Relaxed point defects in MoSe (P63/m)

Each is one defect in a periodic cell, named by the atoms that it adds and removes. Nearby atoms may have rearranged, and its site needn't be the most stable one. Unless it was free, the lattice is the bulk crystal's, which may come from another functional.

One Se vacancy (Mo24Se23), relaxed in r2SCAN:
47
Lattice="-8.7231 0 -4.4155 4.3615 7.5544 -4.4155 13.0846 -7.5544 -4.4155" pbc="T T T"
Mo 7.603 -1.08 -12.142
Se 11.632 -0.797 -9.997
Se 6.534 -2.119 -9.933
Mo 9.073 -1.539 -9.915
Se 2.888 -0.851 -9.945
Mo 7.195 0.404 -9.913
Mo 9.782 1.02 -9.927
Se 10.874 2.069 -7.775
Mo 3.9 -6.046 -7.726
Se 0.712 -2.938 -7.726
Se 9.445 -2.946 -7.722
Mo -1.137 -1.09 -7.726
Mo 7.593 -1.088 -7.725
Mo 10.225 -0.458 -7.731
Mo 1.489 -0.443 -7.726
Se 5.808 0.831 -7.723
Se 14.518 0.792 -7.725
Mo -0.387 1.509 -7.727
Mo 8.326 1.518 -7.731
Se 2.161 2.082 -7.728
Se -3.666 4.605 -7.727
Se 5.082 4.616 -7.731
Mo -2.868 7.045 -7.728
Se 3.666 -4.623 -5.579
Mo 11.559 -7.148 -5.538
Se 12.387 -4.62 -5.456
Se -2.188 -2.104 -5.516
Se 6.535 -2.107 -5.523
Mo 0.36 -1.527 -5.522
Mo 9.084 -1.528 -5.514
Se -5.815 -0.792 -5.458
Se 2.887 -0.847 -5.507
Mo -1.516 0.424 -5.523
Mo 7.205 0.423 -5.516
Mo 1.104 1.067 -5.512
Mo 9.828 1.063 -5.527
Se -0.743 2.921 -5.509
Se 7.981 2.919 -5.532
Se 2.173 5.439 -5.517
Mo 4.711 6.017 -5.539
Mo -1.134 -1.085 -3.312
Mo 1.499 -0.45 -3.307
Se -2.917 0.838 -3.314
Se 5.809 0.828 -3.312
Mo -0.401 1.523 -3.307
Se 2.145 2.076 -3.263
Mo 1.058 1.024 -1.11
